Relaxed surfaces of Hf2C (P-3m1)

Miller indices refer to the conventional cell with roughly a = 3.3 Å, c = 5.3 Å. A slab's termination, or an adsorbate's site, needn't be the most stable one. Unless it was free, the lattice is the bulk crystal's, which may come from another functional.

A (0001) slab with CO added as an adsorbate (C7Hf12O), relaxed in RPBE with the first 9 atoms held:
20
Lattice="0 5.7314 0 -4.9636 2.8657 0 0 0 22.8912" pbc="T T F"
Hf -1.655 0.955 6.28
Hf -3.309 3.821 6.28
Hf 0 3.821 6.28
C 0 0 7.505
C -1.655 2.866 7.505
C -3.309 5.731 7.505
Hf -3.309 1.91 8.802
Hf 0 1.91 8.802
Hf -1.655 4.776 8.802
Hf -3.253 3.792 11.516
Hf -1.585 0.925 11.609
Hf -4.9 6.647 11.609
C -1.633 2.857 12.843
C -4.884 2.838 12.851
C -3.242 5.682 12.851
Hf -3.249 1.937 14.135
Hf -1.645 4.716 14.135
Hf -4.82 4.696 14.158
C -3.337 3.84 15.411
O -2.213 3.192 15.783

A (0001) slab with CO added as an adsorbate (C7Hf12O), relaxed in RPBE with the first 9 atoms held:
20
Lattice="0 5.7314 0 -4.9636 2.8657 0 0 0 22.8912" pbc="T T F"
Hf -1.655 0.955 6.28
Hf -3.309 3.821 6.28
Hf 0 3.821 6.28
C 0 0 7.505
C -1.655 2.866 7.505
C -3.309 5.731 7.505
Hf -3.309 1.91 8.802
Hf 0 1.91 8.802
Hf -1.655 4.776 8.802
Hf -1.638 0.946 11.581
Hf -3.27 3.795 11.572
Hf -4.922 6.666 11.572
C -4.955 2.861 12.76
C -1.612 2.845 12.92
C -3.27 5.705 12.92
Hf -3.351 1.935 14.132
Hf -4.931 4.705 14.097
Hf -1.577 4.783 14.097
C -4.788 2.764 15.47
O -0.982 0.567 15.701
